Relaxed structures: F-43m BN(100) on Pm-3m BaZrO3(100)

10 cells of BN(100) on 4 of BaZrO3(100), with [02-1] along [010]; the film is strained by +3.9% and +3.9% in the plane and −1.9% along its normal. The learned potential PET-MAD placed the film on the substrate, for up to three pairs of terminations. DFT then relaxed up to 6 Å on each side of the interface, with the rest of the substrate held and the rest of the film rigid, and the same atoms of each slab alone.

The strained slab of F-43m BN(100) alone (80 B and 80 N atoms), relaxed in r2SCAN+rVV10:
160
Lattice="8.3894 0 0 0 8.3894 0 0 0 26.88" pbc="T T F"
B 7.681 1.647 6.867
B 2.651 3.326 6.86
B 6.002 5 6.861
B 0.967 6.678 6.861
B 4.325 8.354 6.866
N 3.108 0.371 7.233
N 0.508 1.241 7.233
N 6.463 2.051 7.232
N 3.867 2.919 7.227
N 1.435 3.733 7.226
N 7.218 4.595 7.227
N 4.785 5.406 7.226
N 2.184 6.272 7.224
N 8.14 7.083 7.229
N 5.542 7.949 7.231
B 6.001 0.806 8.114
B 3.487 1.647 8.111
B 0.971 2.489 8.11
B 6.843 3.324 8.114
B 4.326 4.162 8.113
B 1.809 5.003 8.114
B 7.682 5.837 8.114
B 5.163 6.676 8.113
B 2.648 7.513 8.112
B 0.129 8.356 8.113
N 7.253 0.367 9.015
N 4.749 1.246 9.016
N 2.219 2.042 9.013
N 8.109 2.922 9.015
N 5.577 3.723 9.016
N 3.073 4.598 9.015
N 0.544 5.401 9.018
N 6.43 6.282 9.014
N 3.899 7.077 9.017
N 1.397 7.959 9.012
B 1.811 0.805 9.902
B 7.683 1.644 9.902
B 5.167 2.483 9.901
B 2.649 3.319 9.902
B 0.133 4.16 9.901
B 6.006 5.002 9.901
B 3.487 5.836 9.901
B 0.973 6.681 9.902
B 6.845 7.518 9.902
B 4.327 8.355 9.902
N 3.069 0.385 10.787
N 0.552 1.224 10.787
N 6.425 2.063 10.787
N 3.908 2.902 10.787
N 1.391 3.741 10.787
N 7.264 4.58 10.787
N 4.747 5.419 10.787
N 2.23 6.258 10.787
N 8.103 7.097 10.787
N 5.586 7.936 10.787
B 6.005 0.805 11.672
B 3.489 1.644 11.672
B 0.972 2.482 11.672
B 6.844 3.322 11.672
B 4.327 4.16 11.672
B 1.811 4.999 11.672
B 7.683 5.838 11.672
B 5.166 6.677 11.672
B 2.65 7.516 11.672
B 0.133 8.355 11.672
N 7.264 0.385 12.558
N 4.747 1.224 12.558
N 2.23 2.063 12.558
N 8.103 2.902 12.558
N 5.586 3.741 12.558
N 3.069 4.58 12.558
N 0.552 5.419 12.558
N 6.425 6.258 12.558
N 3.908 7.097 12.558
N 1.391 7.936 12.558
B 1.811 0.805 13.443
B 7.683 1.644 13.443
B 5.166 2.482 13.443
B 2.65 3.322 13.443
B 0.133 4.16 13.443
B 6.005 4.999 13.443
B 3.489 5.838 13.443
B 0.972 6.677 13.443
B 6.844 7.516 13.443
B 4.327 8.355 13.443
N 3.069 0.385 14.329
N 0.552 1.224 14.329
N 6.425 2.063 14.329
N 3.908 2.902 14.329
N 1.391 3.741 14.329
N 7.264 4.58 14.329
N 4.747 5.419 14.329
N 2.23 6.258 14.329
N 8.103 7.097 14.329
N 5.586 7.936 14.329
B 6.005 0.805 15.214
B 3.489 1.644 15.214
B 0.972 2.482 15.214
B 6.844 3.322 15.214
B 4.327 4.16 15.214
B 1.811 4.999 15.214
B 7.683 5.838 15.214
B 5.166 6.677 15.214
B 2.65 7.516 15.214
B 0.133 8.355 15.214
N 7.264 0.385 16.1
N 4.747 1.224 16.1
N 2.23 2.063 16.1
N 8.103 2.902 16.1
N 5.586 3.741 16.1
N 3.069 4.58 16.1
N 0.552 5.419 16.1
N 6.425 6.258 16.1
N 3.908 7.097 16.1
N 1.391 7.936 16.1
B 1.811 0.805 16.972
B 7.684 1.645 16.97
B 5.167 2.483 16.972
B 2.65 3.322 16.97
B 0.134 4.161 16.972
B 6.006 5 16.97
B 3.489 5.839 16.972
B 0.972 6.678 16.97
B 6.845 7.517 16.972
B 4.328 8.356 16.97
N 3.089 0.379 17.86
N 0.534 1.231 17.861
N 6.445 2.057 17.86
N 3.889 2.909 17.861
N 1.411 3.735 17.86
N 7.245 4.587 17.861
N 4.767 5.413 17.86
N 2.212 6.264 17.861
N 8.123 7.091 17.86
N 5.567 7.942 17.861
B 6.007 0.807 18.756
B 3.489 1.644 18.757
B 0.974 2.485 18.756
B 6.845 3.322 18.757
B 4.329 4.162 18.756
B 1.811 5 18.757
B 7.685 5.84 18.756
B 5.167 6.678 18.757
B 2.651 7.518 18.756
B 0.133 8.356 18.757
N 7.251 0.349 19.638
N 4.76 1.264 19.639
N 2.218 2.027 19.638
N 8.116 2.942 19.639
N 5.573 3.705 19.638
N 3.083 4.62 19.639
N 0.54 5.382 19.638
N 6.438 6.298 19.639
N 3.895 7.06 19.638
N 1.405 7.976 19.639
B 1.809 0.807 19.987
B 5.165 2.485 19.987
B 0.131 4.163 19.987
B 3.487 5.841 19.987
B 6.843 7.519 19.987

The interface (80 B, 20 Ba, 80 N, 60 O and 20 Zr atoms), relaxed in r2SCAN+rVV10:
260
Lattice="8.3894 0 0 0 8.3894 0 0 0 48" pbc="T T F"
O 0.002 2.095 7.038
O 4.197 2.095 7.038
O 2.101 4.192 7.039
O 6.295 4.192 7.039
O 0.002 6.289 7.038
O 4.197 6.289 7.038
O 2.101 8.387 7.039
O 6.295 8.387 7.039
Zr 2.095 2.093 7.065
Zr 6.29 2.093 7.065
Zr 2.095 6.288 7.065
Zr 6.29 6.288 7.065
O 2.1 2.096 9.048
O 6.294 2.096 9.048
Ba 4.193 4.192 8.973
Ba 8.387 4.192 8.973
O 2.1 6.29 9.048
O 6.294 6.29 9.048
Ba 4.193 8.387 8.973
Ba 8.387 8.387 8.973
O 0.001 2.095 11.159
Zr 2.095 2.096 11.168
O 4.196 2.095 11.159
Zr 6.29 2.096 11.168
O 2.1 4.194 11.16
O 6.295 4.194 11.16
O 0.001 6.289 11.159
Zr 2.095 6.291 11.168
O 4.196 6.289 11.159
Zr 6.29 6.291 11.168
O 2.1 8.388 11.16
O 6.295 8.388 11.16
Ba 0 0 13.243
Ba 4.195 0 13.243
O 2.097 2.097 13.243
O 6.292 2.097 13.243
Ba 0 4.195 13.243
Ba 4.195 4.195 13.243
O 2.097 6.292 13.243
O 6.292 6.292 13.243
O 2.097 0 15.341
O 6.292 0 15.341
O 0 2.097 15.341
Zr 2.097 2.097 15.341
O 4.195 2.097 15.341
Zr 6.292 2.097 15.341
O 2.097 4.195 15.341
O 6.292 4.195 15.341
O 0 6.292 15.341
Zr 2.097 6.292 15.341
O 4.195 6.292 15.341
Zr 6.292 6.292 15.341
Ba 0 0 17.438
Ba 4.195 0 17.438
O 2.097 2.097 17.438
O 6.292 2.097 17.438
Ba 0 4.195 17.438
Ba 4.195 4.195 17.438
O 2.097 6.292 17.438
O 6.292 6.292 17.438
O 2.097 0 19.535
O 6.292 0 19.535
O 0 2.097 19.535
Zr 2.097 2.097 19.535
O 4.195 2.097 19.535
Zr 6.292 2.097 19.535
O 2.097 4.195 19.535
O 6.292 4.195 19.535
O 0 6.292 19.535
Zr 2.097 6.292 19.535
O 4.195 6.292 19.535
Zr 6.292 6.292 19.535
O 2.183 2.08 21.645
Ba 4.206 4.204 21.626
Ba 8.38 4.207 21.633
O 2.046 6.373 21.557
Ba 4.176 8.377 21.628
O 6.261 2.054 21.703
O 6.333 6.255 21.657
Ba 0.004 8.359 21.657
O 2.161 4.189 23.512
O 4.214 6.316 23.5
O 0.038 2.087 23.623
O 2.111 0.073 23.715
Zr 2.096 2.156 23.656
Zr 6.253 6.231 23.706
Zr 2.052 6.279 23.702
O 8.331 6.269 23.7
Zr 6.352 2.046 23.807
O 6.262 4.138 23.773
O 6.304 8.331 23.845
O 4.212 2.03 23.928
O 2.248 6.287 25.59
Ba 4.216 8.108 25.593
Ba 4.009 4.053 25.793
Ba 8.178 4.514 25.927
Ba 0.451 0.246 25.956
O 6.788 1.993 26.002
O 5.784 5.978 26.11
O 1.746 2.728 26.155
B 6.868 1.929 27.424
B 1.886 3.238 27.481
B 5.532 5.534 27.458
N 8.104 1.485 28.142
N 4.206 5.654 28.109
B 0.237 6.807 28.08
B 3.637 0.258 28.165
N 2.355 0.572 28.17
N 5.751 2.318 28.214
N 3.154 3.145 28.179
N 0.789 3.888 28.194
N 6.574 4.844 28.185
N 1.493 6.455 28.247
N 7.421 7.331 28.184
N 4.887 8.221 28.227
B 0.228 2.702 29.041
B 6.139 3.574 29.047
B 3.673 4.395 29.013
B 7.796 0.278 29.066
B 5.364 1.129 29.098
B 2.795 1.965 29.103
B 1.159 5.111 29.083
B 6.972 5.999 29.118
B 4.496 6.846 29.06
B 1.938 7.715 29.122
N 6.568 0.617 29.985
N 4.058 1.493 29.991
N 1.524 2.267 29.976
N 7.409 3.148 29.975
N 4.894 3.971 29.969
N 2.402 4.812 29.969
N 8.249 5.602 29.996
N 5.74 6.503 29.986
N 3.211 7.291 29.981
N 0.696 8.196 29.982
B 3.639 0.2 30.879
B 1.119 1.042 30.871
B 6.995 1.887 30.861
B 4.479 2.74 30.868
B 1.961 3.547 30.863
B 7.825 4.369 30.869
B 5.311 5.223 30.863
B 2.797 6.048 30.868
B 0.275 6.898 30.874
B 6.155 7.752 30.864
N 2.378 0.616 31.754
N 8.251 1.454 31.754
N 5.734 2.293 31.754
N 3.217 3.132 31.754
N 0.701 3.971 31.754
N 6.573 4.81 31.754
N 4.056 5.649 31.754
N 1.54 6.488 31.754
N 7.412 7.327 31.754
N 4.895 8.166 31.754
B 7.832 0.196 32.639
B 5.315 1.035 32.639
B 2.798 1.874 32.639
B 0.281 2.713 32.639
B 6.154 3.552 32.639
B 3.637 4.391 32.639
B 1.12 5.23 32.639
B 6.993 6.069 32.639
B 4.476 6.908 32.639
B 1.959 7.747 32.639
N 6.573 0.616 33.525
N 4.056 1.454 33.525
N 1.54 2.293 33.525
N 7.412 3.132 33.525
N 4.895 3.971 33.525
N 2.378 4.81 33.525
N 8.251 5.649 33.525
N 5.734 6.488 33.525
N 3.217 7.327 33.525
N 0.701 8.166 33.525
B 3.637 0.196 34.41
B 1.12 1.035 34.41
B 6.993 1.874 34.41
B 4.476 2.713 34.41
B 1.959 3.552 34.41
B 7.832 4.391 34.41
B 5.315 5.23 34.41
B 2.798 6.069 34.41
B 0.281 6.908 34.41
B 6.154 7.747 34.41
N 2.378 0.616 35.295
N 8.251 1.454 35.295
N 5.734 2.293 35.295
N 3.217 3.132 35.295
N 0.701 3.971 35.295
N 6.573 4.81 35.295
N 4.056 5.649 35.295
N 1.54 6.488 35.295
N 7.412 7.327 35.295
N 4.895 8.166 35.295
B 7.832 0.196 36.181
B 5.315 1.035 36.181
B 2.798 1.874 36.181
B 0.281 2.713 36.181
B 6.154 3.552 36.181
B 3.637 4.391 36.181
B 1.12 5.23 36.181
B 6.993 6.069 36.181
B 4.476 6.908 36.181
B 1.959 7.747 36.181
N 6.573 0.616 37.066
N 4.056 1.454 37.066
N 1.54 2.293 37.066
N 7.412 3.132 37.066
N 4.895 3.971 37.066
N 2.378 4.81 37.066
N 8.251 5.649 37.066
N 5.734 6.488 37.066
N 3.217 7.327 37.066
N 0.701 8.166 37.066
B 3.638 0.197 37.937
B 1.121 1.036 37.939
B 6.993 1.875 37.937
B 4.477 2.713 37.939
B 1.96 3.553 37.937
B 7.832 4.391 37.939
B 5.315 5.231 37.937
B 2.799 6.069 37.939
B 0.282 6.909 37.937
B 6.155 7.747 37.939
N 2.398 0.609 38.827
N 8.232 1.461 38.828
N 5.754 2.287 38.827
N 3.199 3.139 38.828
N 0.72 3.965 38.827
N 6.555 4.817 38.828
N 4.076 5.643 38.827
N 1.521 6.495 38.828
N 7.432 7.321 38.827
N 4.877 8.173 38.828
B 7.832 0.197 39.724
B 5.317 1.037 39.723
B 2.798 1.875 39.724
B 0.283 2.715 39.723
B 6.154 3.552 39.724
B 3.639 4.393 39.723
B 1.121 5.23 39.724
B 6.994 6.071 39.723
B 4.476 6.908 39.724
B 1.961 7.749 39.723
N 6.561 0.579 40.605
N 4.07 1.494 40.605
N 1.527 2.257 40.605
N 7.426 3.172 40.605
N 4.883 3.935 40.605
N 2.392 4.85 40.605
N 8.239 5.613 40.605
N 5.748 6.528 40.605
N 3.205 7.291 40.605
N 0.714 8.206 40.605
B 1.119 1.038 40.954
B 4.475 2.715 40.954
B 7.83 4.393 40.954
B 2.797 6.071 40.954
B 6.152 7.749 40.954
